Relaxed structures from a DFT study of the aqueous cleavage of the Ge-Ge bond of GeH2(GeH3)-GeH3 (a cluster model of germanium) by HF2⁻; 3 further explicit waters

They can include metastable forms and fragments. Learned potentials proposed many of the starting structures.

The reactants' complex (2 F, 3 Ge, 15 H and 3 O atoms, charge -1, singlet), relaxed in B3LYP-D4 in a continuum of water:
23
pbc="F F F"
Ge -1.778 0.708 0.625
Ge -0.219 2.496 0.074
Ge 1.563 2.643 1.727
F 1.154 -2.923 0.959
F -0.899 -3.759 0.405
O -1.842 -2.603 -1.887
O 1.901 -0.839 -0.48
O 0.001 -0.562 -2.433
H -2.784 0.462 -0.518
H -1.03 -0.607 0.91
H -2.575 1.091 1.891
H -0.981 3.841 0.025
H 0.391 2.27 -1.328
H 2.362 1.322 1.778
H 0.976 2.895 3.131
H 2.551 3.784 1.403
H 0.103 -3.351 0.68
H -1.211 -1.872 -2.072
H -1.51 -3.013 -1.06
H 1.624 -1.602 0.089
H 1.909 -0.073 0.114
H -0.392 0.316 -2.313
H 0.686 -0.625 -1.719

The products' complex (2 F, 3 Ge, 15 H and 3 O atoms, charge -1, singlet), relaxed in B3LYP-D4 in a continuum of water:
23
pbc="F F F"
Ge 0.224 1.371 0.488
Ge 0.642 -0.543 -0.954
Ge -2.754 1.439 -2.584
F -1.247 -1.185 -0.81
F 2.588 0.01 -1.045
O 1.31 -1.95 2.728
O -1.359 -1.62 1.808
O 3.454 -0.675 1.361
H -1.273 1.539 0.819
H 0.999 1.233 1.814
H 0.713 2.661 -0.207
H 1.107 -1.903 -0.414
H 0.514 -0.402 -2.478
H -1.342 1.958 -2.274
H -2.662 0.155 -3.426
H -3.501 1.15 -1.272
H -3.526 2.51 -3.38
H 0.433 -1.771 2.326
H 1.97 -1.469 2.184
H -1.709 -0.803 2.193
H -1.398 -1.47 0.831
H 3.184 -0.383 0.453
H 3.631 0.148 1.841
